Relaxed structures from a DFT study of TiF3 adsorbed on Si-terminated C49-TiSi2(021) (axes a < c < b)

They can include metastable forms and reference structures, such as a clean host or a free molecule. Learned potentials proposed many of the starting structures, and made any amorphous part.

A slab (F3Si60Ti31), relaxed in rev-vdW-DF2 with the first 50 atoms held:
94
Lattice="11.7086 0 0 -1.6479 11.592 0 0 0 25" pbc="T T F"
Si 1.822 2.099 6
Si 10.859 4.418 6
Si 8.188 6.736 6
Si 5.517 9.055 6
Si 2.845 11.373 6
Si 8.806 2.053 6.371
Si 6.135 4.371 6.371
Si 3.464 6.689 6.371
Si 0.793 9.008 6.371
Si 9.83 11.326 6.371
Ti 7.108 0.096 7.026
Ti 4.437 2.414 7.026
Ti 1.766 4.732 7.026
Ti -0.906 7.051 7.026
Ti 8.132 9.369 7.026
Ti 11.299 2.226 7.299
Ti 8.627 4.544 7.299
Ti 5.956 6.863 7.299
Ti 3.285 9.181 7.299
Ti 0.614 11.499 7.299
Si 9.6 0.269 7.954
Si 6.929 2.587 7.954
Si 4.258 4.906 7.954
Si 1.586 7.224 7.954
Si -1.085 9.543 7.954
Si 4.876 0.222 8.325
Si 2.205 2.541 8.325
Si -0.466 4.859 8.325
Si 8.571 7.177 8.325
Si 5.9 9.496 8.325
Si 0.732 0.844 9.162
Si 9.77 3.162 9.162
Si 7.098 5.481 9.162
Si 4.427 7.799 9.162
Si 1.756 10.117 9.162
Si 7.717 0.797 9.533
Si 5.045 3.115 9.533
Si 2.374 5.434 9.533
Si -0.297 7.752 9.533
Si 8.74 10.07 9.533
Ti 3.347 1.158 10.188
Ti 0.676 3.477 10.188
Ti 9.713 5.795 10.188
Ti 7.042 8.114 10.188
Ti 4.371 10.432 10.188
Ti 10.209 0.97 10.46
Ti 7.538 3.289 10.46
Ti 4.866 5.607 10.46
Ti 2.195 7.926 10.46
Ti -0.476 10.244 10.46
Si 5.841 1.334 11.138
Si 3.174 3.653 11.13
Si 6.865 10.611 11.13
Si 0.501 5.991 11.154
Si 9.556 8.295 11.154
Si 1.132 1.319 11.476
Si 10.166 3.622 11.49
Si 7.498 5.938 11.49
Si 4.842 8.262 11.476
Si 2.126 10.544 11.495
Si 8.702 1.937 12.32
Si 6.035 4.252 12.32
Si 3.354 6.571 12.305
Si 9.728 11.2 12.305
Si 0.752 8.961 12.646
Si 3.932 1.842 12.79
Si 1.263 4.147 12.779
Si 10.309 6.482 12.779
Si 7.622 8.789 12.78
Si 4.965 11.107 12.79
Ti 11.255 2.149 13.281
Ti 8.567 4.474 13.315
Ti 5.886 6.808 13.281
Ti 3.358 9.106 13.323
Ti 0.529 11.561 13.323
Ti 6.468 2.056 13.615
Ti 3.794 4.386 13.606
Ti 7.503 11.329 13.606
Ti 1.152 6.615 13.688
Ti 10.082 9.028 13.688
Si 2.123 2.482 14.34
Si 11.069 4.487 14.314
Si 8.227 6.953 14.314
Si 5.853 9.407 14.34
Si 4.829 0.167 14.414
Si 8.917 2.158 14.634
Si 6.224 4.495 14.634
Si 3.599 6.795 14.615
Si 9.916 11.475 14.615
Si 1.644 9.988 15.003
Ti 10.409 6.597 15.539
F 0.66 7.016 15.564
F -1.163 8.597 15.565
F 9.863 5.966 17.107

A slab (F3Si60Ti31), relaxed in rev-vdW-DF2 with the first 50 atoms held:
94
Lattice="11.7086 0 0 -1.6479 11.592 0 0 0 25" pbc="T T F"
Si 1.822 2.099 6
Si 10.859 4.418 6
Si 8.188 6.736 6
Si 5.517 9.055 6
Si 2.845 11.373 6
Si 8.806 2.053 6.371
Si 6.135 4.371 6.371
Si 3.464 6.689 6.371
Si 0.793 9.008 6.371
Si 9.83 11.326 6.371
Ti 7.108 0.096 7.026
Ti 4.437 2.414 7.026
Ti 1.766 4.732 7.026
Ti -0.906 7.051 7.026
Ti 8.132 9.369 7.026
Ti 11.299 2.226 7.299
Ti 8.627 4.544 7.299
Ti 5.956 6.863 7.299
Ti 3.285 9.181 7.299
Ti 0.614 11.499 7.299
Si 9.6 0.269 7.954
Si 6.929 2.587 7.954
Si 4.258 4.906 7.954
Si 1.586 7.224 7.954
Si -1.085 9.543 7.954
Si 4.876 0.222 8.325
Si 2.205 2.541 8.325
Si -0.466 4.859 8.325
Si 8.571 7.177 8.325
Si 5.9 9.496 8.325
Si 0.732 0.844 9.162
Si 9.77 3.162 9.162
Si 7.098 5.481 9.162
Si 4.427 7.799 9.162
Si 1.756 10.117 9.162
Si 7.717 0.797 9.533
Si 5.045 3.115 9.533
Si 2.374 5.434 9.533
Si -0.297 7.752 9.533
Si 8.74 10.07 9.533
Ti 3.347 1.158 10.188
Ti 0.676 3.477 10.188
Ti 9.713 5.795 10.188
Ti 7.042 8.114 10.188
Ti 4.371 10.432 10.188
Ti 10.209 0.97 10.46
Ti 7.538 3.289 10.46
Ti 4.866 5.607 10.46
Ti 2.195 7.926 10.46
Ti -0.476 10.244 10.46
Si 5.867 1.323 11.107
Si 3.166 3.67 11.137
Si 0.516 5.969 11.137
Si 9.522 8.314 11.107
Si 6.866 10.609 11.147
Si 1.117 1.312 11.531
Si 10.179 3.609 11.531
Si 7.51 5.937 11.487
Si 4.829 8.262 11.494
Si 2.15 10.589 11.487
Si 8.706 1.932 12.326
Si 6.005 4.259 12.315
Si 0.7 8.863 12.315
Si 9.725 11.21 12.326
Si 3.448 6.671 12.533
Si 3.986 1.833 12.698
Si 1.214 4.097 12.737
Si 10.291 6.522 12.698
Si 7.631 8.784 12.799
Si 4.951 11.11 12.799
Ti 8.537 4.492 13.332
Ti 6.014 6.792 13.325
Ti 3.207 9.228 13.326
Ti 0.575 11.403 13.332
Ti 11.237 2.155 13.509
Ti 6.441 2.065 13.593
Ti 3.723 4.372 13.614
Ti 1.134 6.62 13.614
Ti 10.175 8.986 13.593
Ti 7.483 11.32 13.622
Si 4.764 0.169 14.327
Si 2.277 2.199 14.27
Si 10.894 4.883 14.27
Si 8.534 7.058 14.327
Si 5.844 9.432 14.429
Si 8.811 2.147 14.648
Si 6.138 4.478 14.628
Si 0.898 9.026 14.629
Si 9.923 11.344 14.648
Si 4.311 7.666 15.027
F 2.444 5.51 15.133
Ti 1.131 4.003 15.541
F -0.13 2.546 15.735
F 1.347 4.259 17.294

A slab (F3Si60Ti31, net moment 0.6 μB), relaxed in rev-vdW-DF2 with the first 50 atoms held:
94
Lattice="11.7086 0 0 -1.6479 11.592 0 0 0 25" pbc="T T F"
Si 1.822 2.099 6
Si 10.859 4.418 6
Si 8.188 6.736 6
Si 5.517 9.055 6
Si 2.845 11.373 6
Si 8.806 2.053 6.371
Si 6.135 4.371 6.371
Si 3.464 6.689 6.371
Si 0.793 9.008 6.371
Si 9.83 11.326 6.371
Ti 7.108 0.096 7.026
Ti 4.437 2.414 7.026
Ti 1.766 4.732 7.026
Ti -0.906 7.051 7.026
Ti 8.132 9.369 7.026
Ti 11.299 2.226 7.299
Ti 8.627 4.544 7.299
Ti 5.956 6.863 7.299
Ti 3.285 9.181 7.299
Ti 0.614 11.499 7.299
Si 9.6 0.269 7.954
Si 6.929 2.587 7.954
Si 4.258 4.906 7.954
Si 1.586 7.224 7.954
Si -1.085 9.543 7.954
Si 4.876 0.222 8.325
Si 2.205 2.541 8.325
Si -0.466 4.859 8.325
Si 8.571 7.177 8.325
Si 5.9 9.496 8.325
Si 0.732 0.844 9.162
Si 9.77 3.162 9.162
Si 7.098 5.481 9.162
Si 4.427 7.799 9.162
Si 1.756 10.117 9.162
Si 7.717 0.797 9.533
Si 5.045 3.115 9.533
Si 2.374 5.434 9.533
Si -0.297 7.752 9.533
Si 8.74 10.07 9.533
Ti 3.347 1.158 10.188
Ti 0.676 3.477 10.188
Ti 9.713 5.795 10.188
Ti 7.042 8.114 10.188
Ti 4.371 10.432 10.188
Ti 10.209 0.97 10.46
Ti 7.538 3.289 10.46
Ti 4.866 5.607 10.46
Ti 2.195 7.926 10.46
Ti -0.476 10.244 10.46
Si 5.842 1.335 11.132
Si 3.168 3.66 11.138
Si 9.539 8.292 11.125
Si 6.865 10.608 11.135
Si 0.509 5.975 11.16
Si 1.144 1.317 11.495
Si 10.149 3.591 11.482
Si 7.486 5.949 11.478
Si 4.835 8.28 11.511
Si 2.171 10.591 11.517
Si 8.692 1.91 12.319
Si 6.016 4.253 12.311
Si 3.376 6.584 12.327
Si 0.7 8.894 12.337
Si 9.733 11.212 12.316
Si 3.931 1.829 12.802
Si 7.626 8.785 12.827
Si 4.945 11.094 12.804
Si 1.282 4.141 12.874
Si 10.297 6.457 12.856
Ti 11.259 2.124 13.321
Ti 8.511 4.479 13.256
Ti 5.93 6.809 13.319
Ti 0.554 11.475 13.309
Ti 3.223 9.126 13.369
Ti 6.462 2.047 13.613
Ti 3.792 4.374 13.62
Ti 1.177 6.685 13.64
Ti 10.149 9.021 13.564
Ti 7.486 11.314 13.609
Si 10.916 4.512 14.214
Si 4.801 0.138 14.365
Si 2.149 2.415 14.375
Si 8.446 7.038 14.375
Si 5.804 9.399 14.361
Si 8.904 2.166 14.634
Si 6.216 4.467 14.628
Si 3.646 6.796 14.637
Si 9.914 11.406 14.641
Si 0.837 9.228 14.671
F 0.832 6.48 15.659
Ti -0.954 7.239 15.732
F 10.64 5.04 15.838
F 10.303 8.036 17.244

A slab (F3Si60Ti31), relaxed in rev-vdW-DF2 with the first 50 atoms held:
94
Lattice="11.7086 0 0 -1.6479 11.592 0 0 0 25" pbc="T T F"
Si 1.822 2.099 6
Si 10.859 4.418 6
Si 8.188 6.736 6
Si 5.517 9.055 6
Si 2.845 11.373 6
Si 8.806 2.053 6.371
Si 6.135 4.371 6.371
Si 3.464 6.689 6.371
Si 0.793 9.008 6.371
Si 9.83 11.326 6.371
Ti 7.108 0.096 7.026
Ti 4.437 2.414 7.026
Ti 1.766 4.732 7.026
Ti -0.906 7.051 7.026
Ti 8.132 9.369 7.026
Ti 11.299 2.226 7.299
Ti 8.627 4.544 7.299
Ti 5.956 6.863 7.299
Ti 3.285 9.181 7.299
Ti 0.614 11.499 7.299
Si 9.6 0.269 7.954
Si 6.929 2.587 7.954
Si 4.258 4.906 7.954
Si 1.586 7.224 7.954
Si -1.085 9.543 7.954
Si 4.876 0.222 8.325
Si 2.205 2.541 8.325
Si -0.466 4.859 8.325
Si 8.571 7.177 8.325
Si 5.9 9.496 8.325
Si 0.732 0.844 9.162
Si 9.77 3.162 9.162
Si 7.098 5.481 9.162
Si 4.427 7.799 9.162
Si 1.756 10.117 9.162
Si 7.717 0.797 9.533
Si 5.045 3.115 9.533
Si 2.374 5.434 9.533
Si -0.297 7.752 9.533
Si 8.74 10.07 9.533
Ti 3.347 1.158 10.188
Ti 0.676 3.477 10.188
Ti 9.713 5.795 10.188
Ti 7.042 8.114 10.188
Ti 4.371 10.432 10.188
Ti 10.209 0.97 10.46
Ti 7.538 3.289 10.46
Ti 4.866 5.607 10.46
Ti 2.195 7.926 10.46
Ti -0.476 10.244 10.46
Si 5.844 1.335 11.141
Si 3.178 3.652 11.128
Si 0.506 5.984 11.133
Si 9.546 8.294 11.137
Si 6.867 10.612 11.133
Si 1.128 1.32 11.491
Si 10.171 3.614 11.501
Si 7.485 5.935 11.496
Si 4.841 8.255 11.489
Si 2.154 10.578 11.491
Si 8.709 1.926 12.325
Si 6.023 4.253 12.323
Si 3.335 6.574 12.314
Si 9.735 11.192 12.315
Si 0.774 8.985 12.532
Si 10.264 6.433 12.739
Si 3.928 1.845 12.8
Si 1.265 4.154 12.778
Si 7.634 8.798 12.784
Si 4.969 11.101 12.801
Ti 11.259 2.149 13.335
Ti 8.562 4.461 13.324
Ti 5.875 6.813 13.326
Ti 3.34 9.114 13.318
Ti 0.542 11.549 13.326
Ti 6.469 2.056 13.616
Ti 3.781 4.386 13.61
Ti 1.038 6.687 13.643
Ti 10.167 8.953 13.592
Ti 7.506 11.314 13.615
Si 2.113 2.481 14.343
Si -0.571 4.62 14.277
Si 8.33 6.992 14.28
Si 5.853 9.387 14.343
Si 4.836 0.176 14.424
Si 8.904 2.135 14.642
Si 6.204 4.484 14.639
Si 3.475 6.806 14.624
Si 9.943 11.353 14.628
Si 1.664 10.008 15.027
F -0.059 7.769 15.14
Ti 10.183 6.594 15.885
F 9.698 5.204 16.903
F 10.033 7.883 17.118
